Relaxed structures from a DFT study of cleavage through a sheet of interstitial H in the (0001) plane of Ru (P63/mmc); 15.79 H per nm² or 1 per primitive cell of the plane, neutral cell, cut between atomic planes 2.13 Å apart

They can include metastable forms, forms that only their symmetry keeps from distorting, and reference structures, such as a clean host or a free molecule. Many lattices were held, and may come from another functional. Learned potentials proposed many of the starting structures, and made any amorphous part.

A slab (1 H and 8 Ru atoms), relaxed in r2SCAN with the first 2 atoms held:
9
Lattice="2.7042 0 0 1.3521 2.3419 0 0 0 27.4" pbc="T T F"
Ru 1.353 0.78 12.641
Ru 2.705 1.561 14.771
Ru 2.701 1.56 6.334
Ru 1.349 0.78 8.375
Ru 2.703 1.561 10.515
Ru 1.35 0.78 16.897
Ru 2.697 1.56 19.022
Ru 1.342 0.778 21.125
H 2.691 0 22.163

A periodic cell of the crystal with a sheet of the guest (1 H and 8 Ru atoms), relaxed in r2SCAN:
9
Lattice="2.7042 0 0 1.3521 2.3419 0 0 0 17.4711" pbc="T T T"
Ru 2.695 1.531 1.335
Ru 1.342 0.75 3.398
Ru 2.695 1.531 5.522
Ru 1.342 0.75 7.654
Ru 2.695 1.531 9.779
Ru 1.342 0.75 11.904
Ru 2.695 1.531 14.017
Ru 1.342 0.75 16.131
H 2.695 1.531 17.039

A periodic cell of the crystal with a sheet of the guest (1 H and 8 Ru atoms), relaxed in r2SCAN:
9
Lattice="2.7042 0 0 1.3521 2.3419 0 0 0 17.2096" pbc="T T T"
Ru 2.648 1.53 1.154
Ru 1.296 0.749 3.268
Ru 2.648 1.53 5.384
Ru 1.296 0.749 7.509
Ru 2.648 1.53 9.633
Ru 1.296 0.749 11.759
Ru 2.648 1.53 13.875
Ru 1.296 0.749 15.988
H 4 2.311 17.176
